Relaxed surfaces of Ag16Ga7TlB8O32 (I-4)

Miller indices refer to the conventional cell with roughly a = 9.9 Å, c = 15.0 Å. A slab's termination, or an adsorbate's site, needn't be the most stable one. Unless it was free, the lattice is the bulk crystal's, which may come from another functional.

A (110) slab (32 Ag, 16 B, 14 Ga, 64 O and 2 Tl atoms, net moment 1.6 μB), relaxed in r2SCAN with the first 48 atoms held:
128
Lattice="10.2549 0 0 -0.7097 10.2303 0 0 0 28.7" pbc="T T F"
O 2.739 4.574 11.812
O 8.127 4.749 11.799
O 7.833 9.893 11.799
O 2.702 9.89 11.874
Ga 0 0 12.413
Ga 5.125 0.059 12.445
Ag 7.454 2.613 12.413
Ag 4.773 5.115 12.413
Ga 9.841 5.114 12.38
Ag 2.091 7.617 12.413
Ag 7.265 7.677 12.364
Ag 2.389 2.452 12.461
O 0.218 1.732 13.026
O 5.37 1.794 13.026
O -0.134 6.85 12.952
O 5.172 7.182 13.014
O -0.015 4 13.816
O -0.381 9.084 13.827
Ag 2.44 5.1 14.046
Ag 7.126 5.153 14.015
O 4.744 9.278 13.954
B 9.72 7.643 14.133
Ag 1.799 10.196 14.149
Ag 7.002 10.228 14.099
B 10.045 2.549 14.185
O 5.18 3.913 14.196
B 4.647 7.795 14.185
B 4.967 2.509 14.286
O 3.215 7.407 14.434
O 3.53 2.159 14.531
O 8.629 2.255 14.491
O 8.324 7.275 14.504
O 0.336 7.336 15.327
O 5.813 2.037 15.437
O 0.606 2.295 15.406
O 5.407 7.42 15.422
Ag 10.168 0.015 15.835
Ag 5.127 0 15.911
Ga 2.377 2.567 15.911
Tl -0.355 5.115 15.911
Ga 2.084 7.668 15.87
Ga 7.169 7.664 15.911
Ga 7.522 2.505 15.952
Ag 4.751 5.201 15.986
O 2.525 4.352 16.415
O 2.433 9.406 16.384
O 7.29 9.437 16.399
O 7.733 4.272 16.494
O 8.365 7.268 7.645
O 0.555 6.745 7.729
B 9.642 7.445 8.043
O 0.614 2.292 8.184
Ag -0.08 4.572 8.185
O 5.687 1.799 8.5
O 5.223 7.869 8.653
Ag 9.938 0.425 8.763
Tl 4.764 9.966 8.837
Ga 7.098 7.718 8.926
O -0.283 8.426 8.997
Ga 1.509 7.693 9.138
Ga 2 2.531 9.235
Ag 4.507 5.378 9.212
Ga 6.993 2.753 9.385
O 8.223 4.163 9.361
O 2.49 4.269 9.429
O 7.297 9.521 9.437
O 2.426 9.26 9.529
O 2.992 1.339 10.164
O 7.397 6.424 10.226
O 6.17 4.278 10.344
O 2.269 6.491 10.322
O 7.906 1.49 10.399
B 7.522 4.98 10.407
B 2.003 5.019 10.639
B 7.703 0.054 10.662
Ag 9.967 2.629 10.685
B 1.918 10.196 10.654
O 0.562 4.821 10.845
Ag 4.513 7.54 10.913
Ag 4.63 2.712 10.958
Ag 9.628 7.731 11.013
O 5.543 10.01 11.007
O 0.497 10.102 10.984
O 7.981 1.389 17.349
O 2.964 1.475 17.281
O 7.525 6.55 17.325
O 2.397 6.585 17.353
B 2.677 0.047 17.542
Ag 4.884 2.685 17.576
B 2.204 5.149 17.633
B 7.329 5.151 17.691
Ag 4.553 7.643 17.677
B 6.958 10.165 17.653
Ag 9.505 8.205 17.795
O 0.55 10.127 17.792
O 5.505 9.954 17.879
Ag -0.02 1.999 17.993
O 0.76 4.806 18.011
O 5.898 4.827 18.014
O 3.071 4.744 18.77
O 7.747 9.727 18.778
O 2.73 9.812 18.755
O 8.136 4.821 18.861
Ag 7.424 2.728 19.09
Ga 4.438 10.202 19.341
Ga 9.811 5.357 19.393
Ga 4.758 5.047 19.461
Ag 1.477 8.073 19.49
Ag 7.254 7.646 19.598
O 5.413 1.729 19.826
O -0.435 7.101 19.827
Ag 2.175 3.186 19.93
Ag 1.232 0.467 19.991
O 5.055 6.729 20.118
Ag 8.698 0.764 20.426
B 4.32 7.741 20.743
O 4.886 9.004 20.657
B 4.637 2.399 20.788
O 4.904 3.813 20.859
O -0.055 4.44 20.999
O 0.807 2.209 21.233
B 10.01 3.075 21.303
Ag 1.775 5.828 21.289
O 3.132 7.571 21.387
O 3.748 1.8 21.563
Ag 6.967 3.654 21.614
O 8.782 2.58 21.66
Ag 2.723 9.889 21.72

A (110) slab (32 Ag, 16 B, 14 Ga, 64 O and 2 Tl atoms, net moment 1.8 μB), relaxed in r2SCAN with the first 49 atoms held:
128
Lattice="10.2549 0 0 -0.7097 10.2303 0 0 0 27.5959" pbc="T T F"
Ga 9.841 5.114 11.249
Ag 7.265 7.677 11.233
Ga 0 0 11.282
Ga 5.125 0.059 11.314
Ag 2.389 2.452 11.33
Ag 7.454 2.613 11.282
Ag 4.773 5.115 11.282
Ag 2.091 7.617 11.282
O -0.134 6.85 11.821
O 0.218 1.732 11.895
O 5.37 1.794 11.895
O 5.172 7.182 11.883
O -0.015 4 12.685
O -0.381 9.084 12.696
O 4.744 9.278 12.823
Ag 2.44 5.1 12.915
Ag 7.126 5.153 12.884
B 9.72 7.643 13.002
Ag 1.799 10.196 13.018
Ag 7.002 10.228 12.968
B 10.045 2.549 13.054
O 5.18 3.913 13.065
B 4.647 7.795 13.054
B 4.967 2.509 13.155
O 3.215 7.407 13.303
O 3.53 2.159 13.4
O 8.629 2.255 13.36
O 8.324 7.275 13.373
O 0.336 7.336 14.196
O 5.813 2.037 14.306
O 0.606 2.295 14.275
O 5.407 7.42 14.291
Ag 10.168 0.015 14.704
Ga 2.084 7.668 14.739
Ag 5.127 0 14.78
Ga 7.522 2.505 14.821
Ga 2.377 2.567 14.78
Tl -0.355 5.115 14.78
Ga 7.169 7.664 14.78
Ag 4.751 5.201 14.855
O 2.525 4.352 15.284
O 2.433 9.406 15.253
O 7.29 9.437 15.268
O 7.733 4.272 15.363
O 2.863 1.444 16.159
O 7.636 6.538 16.186
O 2.411 6.581 16.199
O 7.861 1.395 16.256
B 1.904 10.217 16.404
O 0.435 7.282 6.98
O 0.562 1.996 7.118
Tl 5.075 0.127 7.23
O 5.348 2.645 7.51
Ag 9.796 5.457 7.524
Ag 9.769 0.246 7.634
O 5.014 7.255 7.593
Ag 4.625 4.982 7.664
Ga 1.911 2.474 8.11
Ga 1.73 7.626 8.097
Ga 6.89 2.953 8.342
Ga 6.567 7.736 8.273
O 2.491 4.166 8.35
O 8.236 4.231 8.371
O 7.29 9.41 8.39
O 2.407 9.225 8.558
O 7.711 6.545 9.053
O 2.81 1.288 9.161
O 7.755 1.494 9.169
O 2.349 6.389 9.272
Ag 9.585 7.918 9.278
O 6.192 4.592 9.405
B 7.547 5.094 9.398
Ag 9.865 2.578 9.451
B 2.031 4.954 9.521
B 7.573 0.068 9.556
B 1.879 10.118 9.597
O 0.571 4.748 9.729
Ag 4.625 2.659 9.803
Ag 4.457 7.478 9.795
O 0.433 9.837 9.879
O 5.474 9.972 9.85
O 2.712 4.549 10.74
O 7.767 9.983 10.731
O 8.111 4.872 10.753
O 2.652 9.925 10.868
Ag 4.946 2.619 16.473
B 2.197 5.144 16.486
Ag 4.627 7.601 16.55
B 6.895 10.162 16.514
B 7.35 5.132 16.581
O 0.511 9.981 16.624
O 5.437 9.912 16.736
O 0.704 4.937 16.761
Ag 9.406 8.197 16.821
O 5.91 4.867 16.885
Ag 10.003 1.537 17.136
O 7.671 9.727 17.635
O 2.659 9.834 17.647
O 2.958 4.724 17.651
O 8.172 4.743 17.714
Ga 9.844 5.224 18.233
Ag 1.783 7.737 18.152
Ga 4.377 10.19 18.216
Ag 2.327 2.551 18.256
Ga 4.688 4.965 18.309
Ag 7.474 2.628 18.352
Ag 6.917 7.787 18.44
O 5.397 1.698 18.714
O 4.859 6.702 18.894
O -0.249 6.932 18.908
Ag 0.583 9.966 19.142
O 0.512 1.901 19.357
O 4.812 8.967 19.52
B 4.565 2.4 19.64
B 4.223 7.708 19.618
Ag 8.61 0.41 19.722
O 4.772 3.775 19.676
O 0.262 4.25 19.662
B 10.026 2.929 19.846
B 9.122 7.552 19.862
Ag 2.049 5.593 20.129
O 9.373 8.831 20.228
O 8.035 6.871 20.308
O 3.087 7.544 20.34
O 3.642 1.756 20.365
O 8.793 2.738 20.399
Ag 8.01 4.78 20.567
Ag 2.82 9.867 20.757

A (101) slab (32 Ag, 16 B, 14 Ga, 64 O and 2 Tl atoms, net moment 3.8 μB), relaxed in r2SCAN with the first 53 atoms held:
128
Lattice="9.8936 0 0 -4.9468 8.9828 0 0 0 30.0834" pbc="T T F"
O 4.317 4.606 11.904
O 1.894 0.151 12.028
O 6.798 0.152 12.004
O -0.566 4.616 12.046
B 5.018 3.352 12.331
B 0.037 3.319 12.43
O 1.434 6.8 12.447
B 2.469 7.859 12.423
O -1.069 2.291 12.451
O 3.951 2.305 12.498
B -2.469 7.818 12.484
O -3.596 6.845 12.562
Ag 2.454 4.883 13.362
Tl 0 0.405 13.476
Ag 4.947 0.473 13.521
O 5.783 3.53 13.517
Ag -2.386 4.969 13.501
O 0.638 3.341 13.794
O -1.851 7.935 13.822
O 3.053 7.957 13.812
Ag 0.036 6.477 14.454
Ag 2.659 2.132 14.589
Ag 7.235 2.108 14.625
Ag 4.969 6.209 14.564
Ga 0 3.523 15.533
Ag 4.947 3.534 15.54
O 3.261 4.928 15.458
O 1.069 0.205 15.613
O 5.942 0.253 15.607
O -1.321 4.806 15.625
Ga -2.479 7.962 15.561
Ga 2.421 8.064 15.559
O -0.638 1.853 16.05
O -3.084 6.338 16.198
O 1.719 6.5 16.241
O 4.111 1.673 16.332
B 2.368 5.177 16.538
B 4.875 0.512 16.635
B -0.037 0.59 16.566
O 3.858 8.536 16.623
O 1.321 4.113 16.677
B -2.368 5.098 16.657
O -1.049 8.352 16.66
O 6.633 4.007 16.854
Ag 7.439 2.062 17.637
Ag 4.947 6.596 17.56
Ag 0 6.664 17.605
Ag 2.386 2.224 17.662
O 0.566 0.747 17.91
O 3.084 5.242 17.859
O 5.577 0.613 17.957
O -1.719 5.345 17.991
Ag 4.925 3.689 18.384
O 6.291 6.004 7.349
Ag 9.6 0.154 7.372
O 3.691 1.326 7.44
O 8.752 2.05 7.406
O 1.251 5.822 7.407
Ga 2.486 4.607 7.727
Ga -2.446 4.723 7.724
Ga 5.026 0.204 7.751
O 6.764 0.655 7.902
O 4.296 7.186 7.89
O 6.754 3.09 8.011
O 4.236 4.831 7.96
B 5.077 6.053 8.143
O -0.369 7.471 8.092
B 7.535 1.888 8.208
O 2.001 2.914 8.156
B 2.636 1.565 8.4
O -0.844 5.084 8.434
B 0.219 6.135 8.365
O 1.591 0.555 8.477
Ag 0.051 2.798 9.17
Ag -2.465 7.571 9.153
Ag 2.561 7.761 9.222
Ag 4.889 3.217 9.312
O 8.048 1.754 9.647
O 5.603 6.046 9.672
O 3.292 1.595 9.789
O 0.836 6.159 9.759
Ag 0.101 0.055 10.214
Ag 4.945 0.158 10.548
Ag -2.457 4.794 10.544
Ag 2.504 4.762 10.475
O 5.967 2.926 11.254
Ga 2.522 1.8 11.445
Ga 7.412 1.794 11.371
O 1.067 2.948 11.414
Ga 0.01 6.263 11.406
Ga 4.964 6.278 11.384
O -1.45 7.398 11.479
O 3.586 7.536 11.48
Ag 0.093 3.846 18.638
Ag 2.494 8.202 18.625
Ag -2.449 8.414 18.72
Ga -0.015 0.927 19.635
Ga 5.075 0.887 19.711
O 8.608 2.268 19.684
Ga 2.621 5.276 19.674
Ga -2.484 5.404 19.672
O 1.166 6.453 19.75
O 6.079 6.697 19.74
O 3.927 2.31 20.017
O 1.67 1.468 20.112
O -0.535 8.176 20.109
O 6.721 3.765 20.153
O 4.286 8.285 20.24
B 7.47 2.571 20.65
O 6.556 1.402 20.697
O -0.988 5.854 20.731
B 0.056 6.931 20.652
B 4.995 7.03 20.714
B 2.651 2.299 20.781
O 2.179 3.78 20.769
O 4.005 5.912 20.758
Ag 0.096 3.804 21.549
Ag 2.43 8.425 21.636
O 7.988 2.884 21.981
O 0.531 7.207 22.04
Tl 5.071 3.799 22.108
O 5.486 7.276 22.093
Ag 1.596 0.094 22.238
O 2.86 1.811 22.169
Ag 4.329 0.125 22.447
Ag 2.207 5.735 22.432
Ag -2.357 6.508 22.355
Ag -0.704 1.306 22.682
